Relaxed structures: Fm-3m Cu(111) on F-43m BAs(111)A

7 cells of Cu(111) on 4 of BAs(111)A, with [12-3] along [10-1]; the film is strained by +1.2% and +1.2% in the plane and −0.8% along its normal. The learned potential PET-MAD placed the film on the substrate, for up to three pairs of terminations. DFT then relaxed up to 6 Å on each side of the interface, with the rest of the substrate held and the rest of the film rigid, and the same atoms of each slab alone.

The interface (32 As, 32 B and 42 Cu atoms), relaxed in r2SCAN+rVV10:
106
Lattice="6.7606 0 0 3.3803 5.8548 0 0 0 46.08" pbc="T T F"
B 6.76 1.955 6.766
As 3.384 3.907 7.234
As 1.657 1.001 7.52
As 5.11 0.999 7.515
As 6.763 3.866 7.522
B 3.383 2.045 8.116
B 4.994 4.836 8.117
B 8.534 4.835 8.116
B 6.766 1.957 8.519
As 3.384 1.963 10.248
As 5.066 4.878 10.249
As 8.46 4.877 10.248
As 6.762 1.953 10.457
B 3.382 0.001 10.949
B 1.716 2.942 10.995
B 5.048 2.944 10.996
B 3.382 5.826 10.996
As 0 0 13.053
As 3.38 0 13.053
As 1.69 2.927 13.053
As 5.07 2.927 13.053
B 1.69 0.976 13.743
B 5.07 0.976 13.743
B 3.38 3.903 13.743
B 6.761 3.903 13.743
As 1.69 0.976 15.813
As 5.07 0.976 15.813
As 3.38 3.903 15.813
As 6.761 3.903 15.813
B 3.38 1.952 16.503
B 6.761 1.952 16.503
B 5.07 4.879 16.503
B 8.451 4.879 16.503
As 3.38 1.952 18.573
As 6.761 1.952 18.573
As 5.07 4.879 18.573
As 8.451 4.879 18.573
B 0 0 19.263
B 3.38 0 19.263
B 1.69 2.927 19.263
B 5.07 2.927 19.263
As 0 0 21.333
As 3.38 0 21.333
As 1.69 2.927 21.333
As 5.07 2.927 21.333
B 1.69 0.976 22.023
B 5.07 0.976 22.023
B 3.38 3.903 22.023
B 6.761 3.903 22.023
As 1.689 0.982 24.086
As 5.068 0.972 24.087
As 3.387 3.903 24.086
As 6.762 3.903 24.118
B 3.381 1.952 24.745
B 6.751 1.934 24.774
B 5.061 4.898 24.772
B 8.473 4.88 24.773
As 3.38 1.954 26.827
As 6.759 1.947 26.869
As 5.071 4.886 26.865
As 8.457 4.88 26.867
B 8.431 2.921 27.509
B 5.072 2.952 27.509
B 6.783 5.848 27.511
Cu 0.008 0.002 28.38
Cu 4.34 0.782 29.311
Cu 1.881 1.726 29.31
Cu 6.237 2.491 29.295
Cu 3.929 3.381 29.311
Cu 8.256 4.168 29.295
Cu 5.798 5.082 29.296
Cu 1.411 0.294 31.264
Cu 5.807 1.093 31.267
Cu 3.38 1.962 31.326
Cu 7.716 2.802 31.317
Cu 5.322 3.641 31.317
Cu 2.922 4.5 31.263
Cu 7.245 5.296 31.319
Cu 2.897 0.56 33.323
Cu 7.251 1.399 33.323
Cu 4.845 2.23 33.326
Cu 2.425 3.085 33.322
Cu 6.771 3.91 33.34
Cu 4.354 4.749 33.32
Cu 8.706 5.584 33.32
Cu 0.011 0.011 35.359
Cu 4.357 0.848 35.359
Cu 1.943 1.684 35.359
Cu 6.289 2.521 35.359
Cu 3.874 3.357 35.359
Cu 8.22 4.193 35.359
Cu 5.806 5.03 35.359
Cu 1.456 0.297 37.376
Cu 5.802 1.134 37.376
Cu 3.388 1.97 37.376
Cu 7.734 2.807 37.376
Cu 5.319 3.643 37.376
Cu 2.905 4.479 37.376
Cu 7.251 5.316 37.376
Cu 2.906 0.576 39.384
Cu 7.252 1.412 39.384
Cu 4.837 2.248 39.384
Cu 2.423 3.085 39.384
Cu 6.769 3.921 39.384
Cu 4.354 4.758 39.384
Cu 8.7 5.594 39.384

The slab of F-43m BAs(111)A alone (32 As and 32 B atoms), relaxed in r2SCAN+rVV10:
64
Lattice="6.7606 0 0 3.3803 5.8548 0 0 0 33.6" pbc="T T F"
B 6.76 1.955 6.646
As 3.384 3.907 7.114
As 1.657 1.001 7.4
As 5.11 0.999 7.395
As 6.763 3.866 7.402
B 3.383 2.045 7.996
B 4.994 4.836 7.997
B 8.534 4.835 7.996
B 6.766 1.957 8.399
As 3.384 1.963 10.128
As 5.066 4.878 10.129
As 8.46 4.877 10.128
As 6.762 1.953 10.338
B 3.382 0.001 10.829
B 1.716 2.942 10.875
B 5.048 2.944 10.876
B 3.382 5.826 10.876
As 0 0 12.933
As 3.38 0 12.933
As 1.69 2.927 12.933
As 5.07 2.927 12.933
B 1.69 0.976 13.623
B 5.07 0.976 13.623
B 3.38 3.903 13.623
B 6.761 3.903 13.623
As 1.69 0.976 15.693
As 5.07 0.976 15.693
As 3.38 3.903 15.693
As 6.761 3.903 15.693
B 3.38 1.952 16.383
B 6.761 1.952 16.383
B 5.07 4.879 16.383
B 8.451 4.879 16.383
As 3.38 1.952 18.453
As 6.761 1.952 18.453
As 5.07 4.879 18.453
As 8.451 4.879 18.453
B 0 0 19.143
B 3.38 0 19.143
B 1.69 2.927 19.143
B 5.07 2.927 19.143
As 0 0 21.213
As 3.38 0 21.213
As 1.69 2.927 21.213
As 5.07 2.927 21.213
B 1.69 0.976 21.903
B 5.07 0.976 21.903
B 3.38 3.903 21.903
B 6.761 3.903 21.903
As 1.678 0.97 23.968
As 5.081 0.97 23.968
As 3.379 3.916 23.968
As 6.76 3.903 23.994
B 3.38 1.952 24.573
B 6.759 1.942 24.677
B 5.061 4.884 24.676
B 8.458 4.884 24.678
As 3.38 1.952 26.686
As 6.762 1.816 26.843
As 4.953 4.949 26.842
As 8.57 4.948 26.845
B 5.15 2.974 26.916
B 8.372 2.975 26.915
B 6.761 5.764 26.913

The strained slab of Fm-3m Cu(111) alone (42 Cu atoms), relaxed in r2SCAN+rVV10:
42
Lattice="6.7606 0 0 3.3803 5.8548 0 0 0 24" pbc="T T F"
Cu 6.758 0.017 6.941
Cu 4.343 0.853 6.941
Cu 1.929 1.69 6.941
Cu 6.275 2.526 6.941
Cu 3.86 3.362 6.941
Cu 8.207 4.199 6.941
Cu 5.792 5.035 6.941
Cu 1.448 0.293 8.951
Cu 5.794 1.129 8.951
Cu 3.38 1.965 8.951
Cu 7.726 2.802 8.951
Cu 5.311 3.638 8.951
Cu 2.897 4.475 8.951
Cu 7.243 5.311 8.951
Cu 2.904 0.567 10.975
Cu 7.25 1.404 10.975
Cu 4.836 2.24 10.975
Cu 2.421 3.077 10.975
Cu 6.767 3.913 10.975
Cu 4.353 4.749 10.975
Cu 8.699 5.586 10.975
Cu 0.011 0.013 13.006
Cu 4.357 0.85 13.006
Cu 1.942 1.686 13.006
Cu 6.288 2.522 13.006
Cu 3.874 3.359 13.006
Cu 8.22 4.195 13.006
Cu 5.806 5.032 13.006
Cu 1.456 0.299 15.023
Cu 5.802 1.136 15.023
Cu 3.387 1.972 15.023
Cu 7.733 2.808 15.023
Cu 5.319 3.645 15.023
Cu 2.905 4.481 15.023
Cu 7.25 5.318 15.023
Cu 2.905 0.578 17.032
Cu 7.251 1.414 17.032
Cu 4.837 2.25 17.032
Cu 2.422 3.087 17.032
Cu 6.768 3.923 17.032
Cu 4.354 4.76 17.032
Cu 8.7 5.596 17.032

The interface (32 As, 32 B and 42 Cu atoms), relaxed in r2SCAN+rVV10:
106
Lattice="6.7606 0 0 3.3803 5.8548 0 0 0 46.08" pbc="T T F"
As 1.729 0.989 6.65
As 5.045 1.001 6.65
As 3.383 3.866 6.65
B 3.382 1.95 7.64
B 6.767 1.071 7.821
B 4.311 5.318 7.824
B 9.213 5.317 7.821
As 6.762 1.909 9.71
As 3.379 1.951 9.683
As 5.034 4.903 9.71
As 8.489 4.901 9.71
B 3.38 0.003 10.367
B 1.695 2.923 10.368
B 5.065 2.924 10.368
B 0 0 10.522
As 0 0 12.483
As 3.38 0 12.483
As 1.69 2.927 12.483
As 5.07 2.927 12.483
B 1.69 0.976 13.173
B 5.07 0.976 13.173
B 3.38 3.903 13.173
B 6.761 3.903 13.173
As 1.69 0.976 15.243
As 5.07 0.976 15.243
As 3.38 3.903 15.243
As 6.761 3.903 15.243
B 3.38 1.952 15.933
B 6.761 1.952 15.933
B 5.07 4.879 15.933
B 8.451 4.879 15.933
As 3.38 1.952 18.003
As 6.761 1.952 18.003
As 5.07 4.879 18.003
As 8.451 4.879 18.003
B 0 0 18.693
B 3.38 0 18.693
B 1.69 2.927 18.693
B 5.07 2.927 18.693
As 0 0 20.763
As 3.38 0 20.763
As 1.69 2.927 20.763
As 5.07 2.927 20.763
B 1.69 0.976 21.453
B 5.07 0.976 21.453
B 3.38 3.903 21.453
B 6.761 3.903 21.453
As 1.699 0.978 23.528
As 5.064 0.975 23.519
As 3.384 3.896 23.529
As 6.758 3.907 23.509
B 3.388 1.95 24.245
B 6.756 1.957 24.166
B 5.073 4.878 24.204
B 8.449 4.873 24.187
As 6.757 1.942 26.218
As 5.058 4.899 26.286
As 8.478 4.888 26.256
As 3.398 1.966 26.377
B 6.757 0.028 26.917
B 3.39 0.012 27.026
B 1.69 2.901 27.012
B 5.091 2.929 27.078
Cu 6.845 3.949 27.952
As 6.701 0.229 28.99
Cu 3.676 1.021 29.001
Cu 1.487 2.248 29.15
Cu 5.615 2.481 29.296
Cu 3.505 3.59 29.355
Cu 5.507 5.137 29.505
Cu 8.122 4.802 29.637
Cu 2.988 2.078 31.292
Cu 1.052 0.492 31.368
Cu 5.357 1.196 31.361
Cu 7.316 2.998 31.356
Cu 4.949 3.724 31.448
Cu 6.825 5.467 31.529
Cu 9.363 4.564 31.574
Cu 6.842 1.543 33.405
Cu 4.432 2.362 33.43
Cu 2.498 0.728 33.453
Cu 2.024 3.178 33.453
Cu 6.385 4.035 33.48
Cu 4.009 4.904 33.475
Cu 8.321 5.724 33.475
Cu 6.383 0.147 35.486
Cu 3.968 0.983 35.486
Cu 1.554 1.82 35.486
Cu 5.9 2.656 35.486
Cu 3.485 3.493 35.486
Cu 7.831 4.329 35.486
Cu 5.417 5.165 35.486
Cu 1.067 0.433 37.503
Cu 5.413 1.269 37.503
Cu 2.999 2.106 37.503
Cu 7.345 2.942 37.503
Cu 4.93 3.779 37.503
Cu 9.276 4.615 37.503
Cu 6.862 5.451 37.503
Cu 2.517 0.711 39.512
Cu 6.863 1.548 39.512
Cu 4.448 2.384 39.512
Cu 2.034 3.221 39.512
Cu 6.38 4.057 39.512
Cu 3.965 4.893 39.512
Cu 8.311 5.73 39.512

The slab of F-43m BAs(111)A alone (32 As and 32 B atoms), relaxed in r2SCAN+rVV10:
64
Lattice="6.7606 0 0 3.3803 5.8548 0 0 0 35.84" pbc="T T F"
As 1.729 0.989 6.983
As 5.045 1.001 6.983
As 3.383 3.866 6.984
B 3.382 1.95 7.973
B 6.767 1.071 8.155
B 4.311 5.318 8.157
B 9.213 5.317 8.155
As 6.762 1.909 10.043
As 3.379 1.951 10.017
As 5.034 4.903 10.043
As 8.489 4.901 10.044
B 3.38 0.003 10.701
B 1.695 2.923 10.702
B 5.065 2.924 10.701
B 0 0 10.856
As 0 0 12.817
As 3.38 0 12.817
As 1.69 2.927 12.817
As 5.07 2.927 12.817
B 1.69 0.976 13.507
B 5.07 0.976 13.507
B 3.38 3.903 13.507
B 6.761 3.903 13.507
As 1.69 0.976 15.577
As 5.07 0.976 15.577
As 3.38 3.903 15.577
As 6.761 3.903 15.577
B 3.38 1.952 16.267
B 6.761 1.952 16.267
B 5.07 4.879 16.267
B 8.451 4.879 16.267
As 3.38 1.952 18.337
As 6.761 1.952 18.337
As 5.07 4.879 18.337
As 8.451 4.879 18.337
B 0 0 19.027
B 3.38 0 19.027
B 1.69 2.927 19.027
B 5.07 2.927 19.027
As 0 0 21.097
As 3.38 0 21.097
As 1.69 2.927 21.097
As 5.07 2.927 21.097
B 1.69 0.976 21.787
B 5.07 0.976 21.787
B 3.38 3.903 21.787
B 6.761 3.903 21.787
As 1.69 1.003 23.848
As 3.355 3.888 23.848
As 6.785 3.888 23.848
As 5.07 0.975 23.915
B 5.07 4.878 24.299
B 3.383 1.949 24.614
B 6.757 1.949 24.614
B 8.45 4.882 24.614
As 5.069 4.878 26.247
As 3.403 1.938 26.818
As 6.738 1.938 26.818
As 8.45 4.904 26.818
B 1.69 2.927 27.007
B 5.071 3.162 27.349
B 3.584 5.737 27.349
B 6.555 5.736 27.35
As 5.07 4.878 28.872
